Relaxed structures from a DFT study of these cases:
- MoO2Cl2 adsorbed on a full inhibitor layer of 2,2,6,6-tetramethyl-3,5-heptanedione (enol) (bound by Hthd + OH* → C11H19O2* + H2O; 1.8 per nm²) on amorphous Al2O3 with 7.2 OH per nm²
- the reaction O-H* + MoO2Cl2 → O-MoO2Cl* + HCl at a full inhibitor layer of 2,2,6,6-tetramethyl-3,5-heptanedione (enol) (bound by Hthd + OH* → C11H19O2* + H2O; 1.8 per nm²) on amorphous Al2O3 with 7.2 OH per nm²
- the reaction [C11H19O2]* + MoO2Cl2 → Cl* + [C11H19O2]MoO2Cl* at a full inhibitor layer of 2,2,6,6-tetramethyl-3,5-heptanedione (enol) (bound by Hthd + OH* → C11H19O2* + H2O; 1.8 per nm²) on amorphous Al2O3 with 7.2 OH per nm²
- MoO2Cl2 adsorbed on a full inhibitor layer of 2,2,6,6-tetramethyl-3,5-heptanedione (enol) (bound by Hthd + OH* → C11H19O2* + H2O; 1.8 per nm²), less one molecule per cell, on amorphous Al2O3 with 7.2 OH per nm²
- the reaction O-H* + MoO2Cl2 → O-MoO2Cl* + HCl at a full inhibitor layer of 2,2,6,6-tetramethyl-3,5-heptanedione (enol) (bound by Hthd + OH* → C11H19O2* + H2O; 1.8 per nm²), less one molecule per cell, on amorphous Al2O3 with 7.2 OH per nm²
- the reaction [C11H19O2]* + MoO2Cl2 → Cl* + [C11H19O2]MoO2Cl* at a full inhibitor layer of 2,2,6,6-tetramethyl-3,5-heptanedione (enol) (bound by Hthd + OH* → C11H19O2* + H2O; 1.8 per nm²), less one molecule per cell, on amorphous Al2O3 with 7.2 OH per nm²

They can include metastable forms and reference structures, such as a clean host or a free molecule. Learned potentials proposed many of the starting structures, and made any amorphous part.

A slab (Al36C22Cl2H50MoO65), relaxed in r2SCAN+rVV10 with the first 52 atoms held:
176
Lattice="10.3634 0 0 -0.0736 10.699 0 0 0 32.5" pbc="T T F"
H 0.559 4.656 6
H 9.607 0.713 6.199
H 5.632 10.403 6.731
O 0.467 5.129 6.829
O 9.748 10.666 6.761
H 9.216 6.821 7.071
O 5.081 10.394 7.52
H 5.85 3.325 7.611
H 1.074 0.032 7.696
O 8.667 6.339 7.703
O 9.895 2.857 7.856
O 7.309 9.059 7.923
O 7.394 1.112 8.008
O 5.21 2.731 8.013
O 2.407 3.369 8.13
Al 9.449 4.684 8.081
Al 1.776 5.05 8.104
O 2.843 6.349 8.106
Al 8.641 10.293 8.097
O 1.708 0.529 8.281
Al 1.059 2.227 8.485
Al 5.694 1.061 8.626
O 7.882 4.029 8.639
O 9.609 8.793 8.656
Al 8.473 2.212 8.85
Al 5.698 9.097 8.78
Al 8.071 7.672 8.858
O 3.776 9.044 9.201
Al 3.864 3.176 9.336
O 0.419 4.942 9.326
O 9.387 0.712 9.424
Al 3.141 7.388 9.432
O 4.031 1.361 9.509
O 6.329 7.542 9.528
Al 2.936 10.63 9.5
O 5.972 10.427 9.972
Al 6.879 4.149 10.114
O 0.801 2.328 10.245
O 5.134 4.168 10.174
Al 10.305 8.272 10.16
O 1.593 7.613 10.329
O 9.011 7.104 10.36
O 7.605 2.534 10.503
O 2.728 4.054 10.619
Al 0.226 0.58 10.739
O 4.096 6.629 10.674
Al 0.954 4.024 10.781
O 1.936 10.629 10.955
O 7.274 5.504 11.122
Al 5.875 6.843 11.183
O 9.971 9.604 11.252
Al 4.009 4.947 11.604
Al 5.896 10.112 11.634
Al 8.887 5.929 11.698
O 10.065 4.579 11.935
Al 8.009 1.825 12.09
Al 2 7.282 12.09
O 9.72 1.298 12.221
O 6.394 8.439 12.162
O 4.394 10.505 12.488
O 6.876 0.558 12.581
O 2.497 5.669 12.584
O 5.234 5.97 12.622
O 4.54 3.559 12.741
O 0.297 7.456 12.708
Al 2.552 10.409 12.706
Al 10.105 9.148 12.898
O 2.738 8.547 13.082
O 7.618 3.136 13.163
O 2.353 1.415 13.343
O 8.655 5.938 13.514
O 0.864 10.255 13.564
Al 0.365 1.235 13.742
Al 3.512 2.605 13.81
Al 6.017 3.333 13.778
Al 9.733 4.376 13.809
Al 7.081 8.489 13.832
Al 5.351 0.247 14
O 8.825 8.675 13.974
O 0.428 2.977 14.099
Al 2.304 5.386 14.329
Al 5.149 6.13 14.325
O 5.069 1.908 14.492
H 1.287 3.267 14.539
Al 10.02 7.07 14.502
O 0.589 5.538 14.572
O 6.533 7.12 14.75
O 6.562 9.942 14.737
O 2.746 3.796 14.807
O 6.069 4.707 14.929
O 3.528 6.622 14.902
Al 2.849 8.354 14.948
O 3.792 10.021 14.908
O 9.386 1.038 15.012
Al 7.681 5.618 15.072
O 8.71 4.12 15.322
O 1.048 8.07 15.265
Al 8.028 10.617 15.554
H 3.673 10.377 15.798
O 8.863 6.756 15.945
Al 8.927 2.554 16.13
O 7.406 1.461 16.227
H 0.863 8.422 16.177
H 2.541 1.843 16.263
H 8.521 7.613 16.289
H 5.525 7.734 16.632
O 8.362 9.405 16.739
O 3.122 8.544 16.805
H 6.744 1.612 16.902
O 0.242 2.425 16.897
H 2.699 4.191 17.137
H 9.255 9.386 17.14
C 2.705 1.455 17.265
H 5.337 10.076 17.326
H 2.215 0.481 17.353
H 3.782 1.334 17.419
O 0.475 9.113 17.619
H 5.026 6.389 17.679
C 5.5 7.375 17.655
O 8.267 3.15 17.804
H 6.535 7.28 17.989
C 0.673 2.666 18.076
C 2.859 3.804 18.144
C 3.305 8.48 18.068
C 2.166 2.437 18.308
H 3.937 3.681 18.29
C 5.397 9.76 18.371
C 4.76 8.368 18.543
H 6.458 9.715 18.629
H 6.501 4.645 18.734
H 8.825 7.817 18.787
C 0.935 8.888 18.766
C 8.842 3.316 18.927
H 2.487 4.525 18.874
H 8.995 10.362 18.921
C 2.291 8.582 19.016
H 4.898 10.499 19.003
C 10.214 3.132 19.106
H 6.422 2.232 19.374
H 7.696 5.738 19.437
C 7.062 4.874 19.64
C 2.458 1.876 19.703
H 9.939 6.791 19.707
C 9.37 7.725 19.728
H 2.023 0.883 19.832
H 3.54 1.792 19.836
C 10.3 8.931 19.938
C 9.479 10.224 19.888
C 4.902 7.938 20.003
H 2.583 8.473 20.044
H 10.171 0.401 20.093
H 0.28 3.313 20.075
C 7.902 3.669 20.073
H 4.417 6.973 20.174
H 5.964 7.82 20.233
C 6.976 2.459 20.287
H 6.353 5.138 20.427
H 2.084 2.521 20.5
H 8.648 7.671 20.548
H 7.544 1.572 20.575
H 4.491 8.669 20.701
H 8.698 10.179 20.653
H 6.254 2.685 21.075
O 1.636 5.386 21.103
H 9.32 4.825 21.257
C 0.586 8.822 21.318
C 8.633 3.985 21.376
O 4.115 4.381 21.428
H 1.103 7.87 21.447
H 1.295 9.633 21.5
H 9.195 3.123 21.742
H 7.902 4.252 22.143
H 10.172 8.881 22.084
Mo 2.788 4.986 22.255
Cl 3.373 6.838 23.386
Cl 1.955 3.409 23.627

A slab (Al36C22Cl2H50MoO65), relaxed in r2SCAN+rVV10 with the first 52 atoms held:
176
Lattice="10.3634 0 0 -0.0736 10.699 0 0 0 32.5" pbc="T T F"
H 0.559 4.656 6
H 9.607 0.713 6.199
H 5.632 10.403 6.731
O 0.467 5.129 6.829
O 9.748 10.666 6.761
H 9.216 6.821 7.071
O 5.081 10.394 7.52
H 5.85 3.325 7.611
H 1.074 0.032 7.696
O 8.667 6.339 7.703
O 9.895 2.857 7.856
O 7.309 9.059 7.923
O 7.394 1.112 8.008
O 5.21 2.731 8.013
O 2.407 3.369 8.13
Al 9.449 4.684 8.081
Al 1.776 5.05 8.104
O 2.843 6.349 8.106
Al 8.641 10.293 8.097
O 1.708 0.529 8.281
Al 1.059 2.227 8.485
Al 5.694 1.061 8.626
O 7.882 4.029 8.639
O 9.609 8.793 8.656
Al 8.473 2.212 8.85
Al 5.698 9.097 8.78
Al 8.071 7.672 8.858
O 3.776 9.044 9.201
Al 3.864 3.176 9.336
O 0.419 4.942 9.326
O 9.387 0.712 9.424
Al 3.141 7.388 9.432
O 4.031 1.361 9.509
O 6.329 7.542 9.528
Al 2.936 10.63 9.5
O 5.972 10.427 9.972
Al 6.879 4.149 10.114
O 0.801 2.328 10.245
O 5.134 4.168 10.174
Al 10.305 8.272 10.16
O 1.593 7.613 10.329
O 9.011 7.104 10.36
O 7.605 2.534 10.503
O 2.728 4.054 10.619
Al 0.226 0.58 10.739
O 4.096 6.629 10.674
Al 0.954 4.024 10.781
O 1.936 10.629 10.955
O 7.274 5.504 11.122
Al 5.875 6.843 11.183
O 9.971 9.604 11.252
Al 4.009 4.947 11.604
Al 5.895 10.113 11.635
Al 8.887 5.929 11.697
O 10.065 4.579 11.935
Al 8.009 1.824 12.09
Al 2.001 7.282 12.091
O 9.721 1.299 12.222
O 6.393 8.44 12.162
O 4.394 10.506 12.492
O 6.878 0.557 12.58
O 2.497 5.667 12.584
O 5.234 5.968 12.62
O 4.535 3.56 12.746
O 0.298 7.457 12.706
Al 2.552 10.41 12.706
Al 10.106 9.149 12.898
O 2.738 8.549 13.081
O 7.615 3.135 13.161
O 2.353 1.415 13.347
O 8.656 5.941 13.511
O 0.863 10.256 13.564
Al 0.366 1.237 13.744
Al 3.51 2.605 13.82
Al 6.015 3.334 13.776
Al 9.736 4.378 13.807
Al 7.082 8.493 13.832
Al 5.35 0.246 14.005
O 8.826 8.677 13.975
O 0.43 2.979 14.102
Al 2.306 5.384 14.33
Al 5.15 6.131 14.322
O 5.07 1.908 14.496
H 1.287 3.268 14.549
Al 10.023 7.071 14.499
O 0.589 5.539 14.57
O 6.532 7.124 14.747
O 6.568 9.946 14.739
O 2.744 3.795 14.819
O 6.072 4.71 14.924
O 3.529 6.619 14.899
Al 2.85 8.351 14.948
O 3.797 10.017 14.914
O 9.393 1.043 15.021
Al 7.681 5.621 15.067
O 8.708 4.125 15.315
O 1.051 8.068 15.261
Al 8.034 10.62 15.559
H 3.694 10.353 15.815
O 8.863 6.759 15.94
Al 8.918 2.567 16.131
O 7.406 1.464 16.222
H 0.867 8.388 16.188
H 8.52 7.615 16.284
H 2.47 1.764 16.357
H 5.517 7.593 16.651
O 8.362 9.411 16.747
O 3.134 8.532 16.804
H 6.724 1.621 16.877
O 0.213 2.461 16.933
H 2.6 4.148 17.178
H 9.251 9.361 17.153
H 5.337 9.951 17.302
C 2.653 1.414 17.372
H 2.196 0.427 17.492
H 3.734 1.328 17.519
O 0.454 8.975 17.64
H 5.014 6.268 17.722
C 5.49 7.252 17.68
O 8.221 3.18 17.791
H 6.524 7.16 18.02
C 0.599 2.61 18.143
C 3.296 8.361 18.062
C 2.756 3.788 18.195
C 2.092 2.41 18.392
H 3.834 3.689 18.359
C 5.383 9.654 18.353
C 4.748 8.266 18.547
H 6.44 9.621 18.628
H 6.327 4.375 18.736
H 8.759 7.639 18.655
C 0.908 8.638 18.762
H 2.366 4.519 18.908
C 8.738 3.207 18.953
C 2.266 8.333 18.997
H 4.873 10.403 18.966
H 9.002 10.132 19.065
C 10.096 2.968 19.18
H 6.408 1.91 19.264
H 9.816 6.479 19.472
H 7.317 5.518 19.649
C 9.29 7.432 19.584
C 6.79 4.564 19.704
C 2.399 1.904 19.804
H 3.479 1.767 19.903
C 10.265 8.57 19.925
H 1.919 0.943 20.001
C 4.888 7.862 20.014
H 2.549 8.129 20.012
C 9.493 9.893 20.009
C 7.739 3.426 20.087
C 6.936 2.116 20.197
H 0.119 3.041 20.182
H 4.416 6.895 20.203
H 10.226 0.024 20.275
H 5.951 7.77 20.252
H 7.588 1.268 20.416
H 8.559 7.329 20.392
H 6 4.653 20.454
H 2.096 2.617 20.573
H 4.459 8.601 20.694
H 8.724 9.813 20.783
H 6.196 2.203 20.995
H 1.039 7.312 21.304
C 0.536 8.281 21.286
C 8.402 3.731 21.427
H 9.035 4.619 21.366
O 2.774 5.213 21.619
H 1.256 9.053 21.57
H 9.008 2.894 21.781
H 10.114 8.264 22.046
H 7.629 3.918 22.177
O 4.399 3.247 22.493
Mo 3.762 4.746 22.892
Cl 5.433 6.225 23.152
Cl 2.538 4.557 24.769

A slab (Al36C22Cl2H50MoO65), relaxed in r2SCAN+rVV10 with the first 52 atoms held:
176
Lattice="10.3634 0 0 -0.0736 10.699 0 0 0 32.5" pbc="T T F"
H 0.559 4.656 6
H 9.607 0.713 6.199
H 5.632 10.403 6.731
O 0.467 5.129 6.829
O 9.748 10.666 6.761
H 9.216 6.821 7.071
O 5.081 10.394 7.52
H 5.85 3.325 7.611
H 1.074 0.032 7.696
O 8.667 6.339 7.703
O 9.895 2.857 7.856
O 7.309 9.059 7.923
O 7.394 1.112 8.008
O 5.21 2.731 8.013
O 2.407 3.369 8.13
Al 9.449 4.684 8.081
Al 1.776 5.05 8.104
O 2.843 6.349 8.106
Al 8.641 10.293 8.097
O 1.708 0.529 8.281
Al 1.059 2.227 8.485
Al 5.694 1.061 8.626
O 7.882 4.029 8.639
O 9.609 8.793 8.656
Al 8.473 2.212 8.85
Al 5.698 9.097 8.78
Al 8.071 7.672 8.858
O 3.776 9.044 9.201
Al 3.864 3.176 9.336
O 0.419 4.942 9.326
O 9.387 0.712 9.424
Al 3.141 7.388 9.432
O 4.031 1.361 9.509
O 6.329 7.542 9.528
Al 2.936 10.63 9.5
O 5.972 10.427 9.972
Al 6.879 4.149 10.114
O 0.801 2.328 10.245
O 5.134 4.168 10.174
Al 10.305 8.272 10.16
O 1.593 7.613 10.329
O 9.011 7.104 10.36
O 7.605 2.534 10.503
O 2.728 4.054 10.619
Al 0.226 0.58 10.739
O 4.096 6.629 10.674
Al 0.954 4.024 10.781
O 1.936 10.629 10.955
O 7.274 5.504 11.122
Al 5.875 6.843 11.183
O 9.971 9.604 11.252
Al 4.009 4.947 11.604
Al 5.895 10.112 11.634
Al 8.887 5.929 11.699
O 10.064 4.579 11.935
Al 8.008 1.825 12.09
Al 1.999 7.281 12.09
O 9.72 1.298 12.221
O 6.393 8.439 12.163
O 4.393 10.503 12.489
O 6.875 0.559 12.58
O 2.496 5.667 12.584
O 5.233 5.969 12.622
O 4.538 3.559 12.742
O 0.295 7.453 12.706
Al 2.551 10.408 12.707
Al 10.104 9.146 12.898
O 2.735 8.546 13.082
O 7.618 3.136 13.162
O 2.352 1.413 13.344
O 8.653 5.937 13.514
O 0.862 10.254 13.565
Al 0.363 1.234 13.743
Al 3.511 2.604 13.812
Al 6.016 3.333 13.777
Al 9.73 4.374 13.808
Al 7.08 8.49 13.833
Al 5.349 0.246 14
O 8.824 8.671 13.973
O 0.428 2.976 14.099
Al 2.303 5.384 14.329
Al 5.148 6.13 14.325
O 5.069 1.907 14.492
H 1.286 3.266 14.541
Al 10.018 7.068 14.502
O 0.587 5.537 14.57
O 6.562 9.944 14.737
O 2.744 3.794 14.811
O 6.531 7.121 14.751
O 6.068 4.707 14.928
O 3.526 6.619 14.901
Al 2.846 8.351 14.949
O 3.793 10.017 14.91
O 9.382 1.039 15.012
Al 7.679 5.617 15.072
O 8.708 4.119 15.321
O 1.046 8.069 15.265
Al 8.024 10.62 15.559
H 3.68 10.367 15.803
O 8.861 6.755 15.945
Al 8.928 2.557 16.134
O 7.408 1.463 16.238
H 0.859 8.421 16.177
H 2.536 1.811 16.266
H 8.517 7.611 16.289
H 5.517 7.719 16.64
O 8.355 9.4 16.736
O 3.118 8.54 16.807
H 6.749 1.613 16.917
O 0.244 2.423 16.898
H 2.741 4.145 17.142
H 9.247 9.38 17.14
C 2.697 1.42 17.268
H 2.201 0.448 17.354
H 3.772 1.291 17.422
H 5.344 10.048 17.377
O 0.463 9.109 17.616
H 5.004 6.357 17.658
C 5.482 7.341 17.655
O 8.273 3.162 17.806
H 6.514 7.236 17.996
C 0.674 2.648 18.081
C 3.29 8.457 18.071
C 2.876 3.763 18.154
C 2.165 2.404 18.313
H 3.949 3.629 18.326
C 5.391 9.712 18.416
C 4.74 8.322 18.556
H 6.449 9.654 18.684
H 6.498 4.628 18.752
H 8.818 7.787 18.789
C 0.92 8.877 18.763
C 8.847 3.308 18.933
H 2.498 4.495 18.871
H 8.958 10.334 18.912
C 2.272 8.562 19.015
C 10.217 3.11 19.113
H 4.893 10.444 19.057
H 6.432 2.211 19.371
H 7.677 5.725 19.477
C 2.45 1.836 19.707
C 7.053 4.85 19.663
H 9.932 6.778 19.727
C 9.359 7.709 19.734
H 1.994 0.852 19.836
H 3.531 1.728 19.834
C 10.282 8.922 19.935
C 9.452 10.21 19.876
C 4.865 7.861 20.009
H 2.56 8.441 20.043
H 10.141 0.393 20.066
H 0.28 3.272 20.087
C 7.905 3.648 20.083
H 4.365 6.899 20.155
H 5.923 7.724 20.246
C 6.986 2.43 20.286
H 2.095 2.488 20.506
H 6.339 5.092 20.453
H 7.558 1.542 20.564
H 8.633 7.663 20.551
H 8.679 10.167 20.649
H 4.458 8.584 20.718
O 1.685 5.46 21.033
H 6.263 2.645 21.077
H 9.322 4.798 21.272
C 0.568 8.828 21.316
C 8.634 3.957 21.388
O 4.092 4.356 21.543
H 1.09 7.881 21.453
H 1.273 9.645 21.491
H 9.197 3.094 21.752
H 10.153 8.89 22.081
H 7.903 4.223 22.155
Mo 2.732 5.018 22.267
Cl 3.306 6.847 23.441
Cl 1.728 3.475 23.562

A slab (Al36C22H50O63), relaxed in r2SCAN+rVV10 with the first 52 atoms held:
171
Lattice="10.3634 0 0 -0.0736 10.699 0 0 0 30" pbc="T T F"
H 0.559 4.656 6
H 9.607 0.713 6.199
H 5.632 10.403 6.731
O 0.467 5.129 6.829
O 9.748 10.666 6.761
H 9.216 6.821 7.071
O 5.081 10.394 7.52
H 5.85 3.325 7.611
H 1.074 0.032 7.696
O 8.667 6.339 7.703
O 9.895 2.857 7.856
O 7.309 9.059 7.923
O 7.394 1.112 8.008
O 5.21 2.731 8.013
O 2.407 3.369 8.13
Al 9.449 4.684 8.081
Al 1.776 5.05 8.104
O 2.843 6.349 8.106
Al 8.641 10.293 8.097
O 1.708 0.529 8.281
Al 1.059 2.227 8.485
Al 5.694 1.061 8.626
O 7.882 4.029 8.639
O 9.609 8.793 8.656
Al 8.473 2.212 8.85
Al 5.698 9.097 8.78
Al 8.071 7.672 8.858
O 3.776 9.044 9.201
Al 3.864 3.176 9.336
O 0.419 4.942 9.326
O 9.387 0.712 9.424
Al 3.141 7.388 9.432
O 4.031 1.361 9.509
O 6.329 7.542 9.528
Al 2.936 10.63 9.5
O 5.972 10.427 9.972
Al 6.879 4.149 10.114
O 0.801 2.328 10.245
O 5.134 4.168 10.174
Al 10.305 8.272 10.16
O 1.593 7.613 10.329
O 9.011 7.104 10.36
O 7.605 2.534 10.503
O 2.728 4.054 10.619
Al 0.226 0.58 10.739
O 4.096 6.629 10.674
Al 0.954 4.024 10.781
O 1.936 10.629 10.955
O 7.274 5.504 11.122
Al 5.875 6.843 11.183
O 9.971 9.604 11.252
Al 4.009 4.947 11.604
Al 5.895 10.113 11.635
Al 8.887 5.929 11.698
O 10.063 4.579 11.934
Al 8.009 1.825 12.09
Al 2 7.281 12.09
O 9.721 1.298 12.222
O 6.393 8.44 12.164
O 4.393 10.505 12.492
O 6.876 0.559 12.58
O 2.495 5.666 12.583
O 5.234 5.969 12.62
O 4.537 3.559 12.745
O 0.296 7.455 12.705
Al 2.551 10.409 12.706
Al 10.104 9.148 12.898
O 2.737 8.547 13.081
O 7.62 3.137 13.162
O 2.353 1.413 13.347
O 8.653 5.939 13.513
O 0.862 10.255 13.565
Al 0.365 1.236 13.744
Al 3.511 2.603 13.818
Al 6.017 3.333 13.777
Al 9.729 4.374 13.807
Al 7.081 8.492 13.835
Al 5.35 0.245 14.004
O 8.825 8.674 13.974
O 0.428 2.978 14.097
Al 2.303 5.381 14.329
Al 5.149 6.129 14.323
O 5.071 1.907 14.496
H 1.285 3.267 14.544
Al 10.022 7.069 14.499
O 0.587 5.536 14.569
O 6.568 9.947 14.739
O 2.743 3.792 14.817
O 6.529 7.124 14.753
O 6.071 4.708 14.925
O 3.527 6.615 14.897
Al 2.851 8.347 14.947
O 3.799 10.012 14.914
O 9.391 1.044 15.021
Al 7.68 5.621 15.071
O 8.707 4.125 15.322
O 1.052 8.066 15.261
Al 8.032 10.623 15.56
H 3.702 10.344 15.816
O 8.863 6.759 15.941
Al 8.921 2.566 16.136
O 7.405 1.469 16.227
H 0.867 8.393 16.185
H 2.47 1.738 16.308
H 8.522 7.616 16.285
H 5.5 7.5 16.675
O 8.366 9.415 16.747
O 3.146 8.521 16.803
H 6.722 1.625 16.88
O 0.226 2.455 16.915
H 2.628 4.106 17.154
H 9.256 9.371 17.151
C 2.657 1.371 17.316
H 5.373 9.875 17.271
H 2.187 0.389 17.428
H 3.738 1.268 17.453
O 0.461 8.991 17.635
C 5.469 7.184 17.712
O 8.245 3.167 17.812
H 4.977 6.209 17.779
C 0.625 2.577 18.124
H 6.502 7.081 18.053
C 3.299 8.345 18.061
C 2.795 3.733 18.164
H 3.874 3.623 18.31
C 5.408 9.604 18.329
C 2.119 2.361 18.354
H 8.733 7.68 18.623
C 4.747 8.232 18.555
H 6.463 9.56 18.61
H 6.329 4.322 18.805
C 0.908 8.635 18.754
H 2.421 4.462 18.889
H 4.908 10.376 18.921
C 8.777 3.182 18.967
C 2.264 8.321 18.99
H 9.034 10.157 19.084
C 10.135 2.924 19.175
H 6.478 1.865 19.358
H 9.785 6.48 19.384
C 9.271 7.433 19.538
H 7.368 5.49 19.619
C 6.839 4.545 19.742
H 3.511 1.661 19.833
C 2.434 1.831 19.756
H 1.931 0.88 19.947
C 10.26 8.549 19.912
C 4.878 7.863 20.032
H 2.542 8.112 20.006
C 9.502 9.877 20.028
C 7.804 3.419 20.12
H 0.17 2.977 20.174
C 7.01 2.109 20.281
H 4.403 6.904 20.251
H 8.548 7.308 20.349
H 5.939 7.772 20.276
H 10.165 10.688 20.339
H 7.667 1.273 20.528
H 2.162 2.54 20.54
H 6.09 4.671 20.527
H 4.452 8.624 20.689
H 8.716 9.778 20.782
H 6.274 2.221 21.08
H 9.133 4.641 21.338
H 1.017 7.243 21.259
C 0.523 8.218 21.266
C 8.501 3.755 21.437
H 1.25 8.972 21.575
H 9.115 2.928 21.798
H 10.101 8.185 22.025
H 7.749 3.961 22.201

A slab (Al36C22H50O63), relaxed in r2SCAN+rVV10 with the first 52 atoms held:
171
Lattice="10.3634 0 0 -0.0736 10.699 0 0 0 30" pbc="T T F"
H 0.559 4.656 6
H 9.607 0.713 6.199
H 5.632 10.403 6.731
O 0.467 5.129 6.829
O 9.748 10.666 6.761
H 9.216 6.821 7.071
O 5.081 10.394 7.52
H 5.85 3.325 7.611
H 1.074 0.032 7.696
O 8.667 6.339 7.703
O 9.895 2.857 7.856
O 7.309 9.059 7.923
O 7.394 1.112 8.008
O 5.21 2.731 8.013
O 2.407 3.369 8.13
Al 9.449 4.684 8.081
Al 1.776 5.05 8.104
O 2.843 6.349 8.106
Al 8.641 10.293 8.097
O 1.708 0.529 8.281
Al 1.059 2.227 8.485
Al 5.694 1.061 8.626
O 7.882 4.029 8.639
O 9.609 8.793 8.656
Al 8.473 2.212 8.85
Al 5.698 9.097 8.78
Al 8.071 7.672 8.858
O 3.776 9.044 9.201
Al 3.864 3.176 9.336
O 0.419 4.942 9.326
O 9.387 0.712 9.424
Al 3.141 7.388 9.432
O 4.031 1.361 9.509
O 6.329 7.542 9.528
Al 2.936 10.63 9.5
O 5.972 10.427 9.972
Al 6.879 4.149 10.114
O 0.801 2.328 10.245
O 5.134 4.168 10.174
Al 10.305 8.272 10.16
O 1.593 7.613 10.329
O 9.011 7.104 10.36
O 7.605 2.534 10.503
O 2.728 4.054 10.619
Al 0.226 0.58 10.739
O 4.096 6.629 10.674
Al 0.954 4.024 10.781
O 1.936 10.629 10.955
O 7.274 5.504 11.122
Al 5.875 6.843 11.183
O 9.971 9.604 11.252
Al 4.009 4.947 11.604
Al 5.895 10.112 11.634
Al 8.887 5.929 11.697
O 10.063 4.579 11.934
Al 8.008 1.825 12.09
Al 2.001 7.282 12.09
O 9.72 1.297 12.223
O 6.394 8.44 12.163
O 4.394 10.506 12.489
O 6.874 0.56 12.58
O 2.497 5.667 12.583
O 5.235 5.969 12.62
O 4.538 3.559 12.743
O 0.298 7.455 12.705
Al 2.552 10.41 12.706
Al 10.106 9.147 12.898
O 2.738 8.547 13.081
O 7.619 3.137 13.162
O 2.354 1.414 13.346
O 8.653 5.938 13.512
O 0.862 10.255 13.565
Al 0.363 1.235 13.744
Al 3.511 2.604 13.815
Al 6.016 3.334 13.777
Al 9.73 4.375 13.807
Al 7.083 8.492 13.834
Al 5.352 0.247 14
O 8.827 8.671 13.973
O 0.428 2.978 14.097
Al 2.303 5.383 14.328
Al 5.15 6.13 14.323
O 5.071 1.908 14.494
H 1.285 3.267 14.542
Al 10.022 7.07 14.5
O 0.587 5.537 14.569
O 6.567 9.947 14.738
O 2.745 3.795 14.813
O 6.53 7.124 14.751
O 6.07 4.709 14.927
O 3.528 6.618 14.898
Al 2.851 8.35 14.948
O 3.795 10.019 14.909
O 9.389 1.044 15.021
Al 7.68 5.621 15.071
O 8.707 4.123 15.322
O 1.052 8.066 15.26
Al 8.03 10.623 15.562
H 3.687 10.363 15.806
O 8.864 6.757 15.942
Al 8.922 2.565 16.137
O 7.405 1.467 16.231
H 0.869 8.397 16.183
H 2.481 1.792 16.292
H 8.522 7.614 16.287
H 5.506 7.575 16.661
O 8.364 9.41 16.744
O 3.138 8.531 16.802
H 6.724 1.621 16.887
O 0.229 2.456 16.912
H 2.621 4.174 17.144
H 9.255 9.369 17.147
C 2.68 1.431 17.299
H 5.353 9.949 17.258
H 2.222 0.444 17.419
H 3.763 1.343 17.429
O 0.464 9.014 17.629
C 5.489 7.262 17.699
O 8.247 3.165 17.812
H 5.013 6.28 17.772
H 6.526 7.179 18.03
C 0.639 2.622 18.112
C 3.305 8.396 18.063
C 2.801 3.795 18.15
C 2.136 2.416 18.338
H 3.882 3.691 18.282
C 5.4 9.679 18.316
C 4.757 8.3 18.547
H 6.457 9.647 18.588
H 8.76 7.712 18.682
H 6.369 4.416 18.789
C 0.919 8.71 18.76
H 2.429 4.515 18.883
H 4.895 10.445 18.911
C 8.795 3.233 18.958
C 2.277 8.408 19.001
H 9.015 10.212 19.03
C 10.159 3.004 19.158
H 6.464 1.975 19.383
H 9.834 6.569 19.5
H 7.447 5.576 19.563
C 9.303 7.519 19.607
C 2.458 1.887 19.738
C 6.894 4.649 19.714
H 3.538 1.739 19.817
H 1.975 0.924 19.923
C 10.276 8.666 19.924
C 4.902 7.934 20.024
H 2.561 8.235 20.022
C 9.499 9.988 19.981
H 0.204 3.097 20.149
C 7.832 3.507 20.112
H 10.226 0.123 20.242
H 4.43 6.975 20.249
C 7.006 2.221 20.298
H 5.966 7.846 20.258
H 8.581 7.421 20.423
H 2.17 2.583 20.527
H 6.157 4.816 20.503
H 7.641 1.373 20.559
H 4.481 8.696 20.683
H 8.723 9.914 20.749
H 6.276 2.368 21.098
H 9.188 4.722 21.307
H 1.054 7.445 21.332
C 0.547 8.412 21.291
C 8.541 3.849 21.42
H 1.265 9.191 21.557
H 9.142 3.016 21.789
H 10.128 8.407 22.053
H 7.796 4.08 22.184
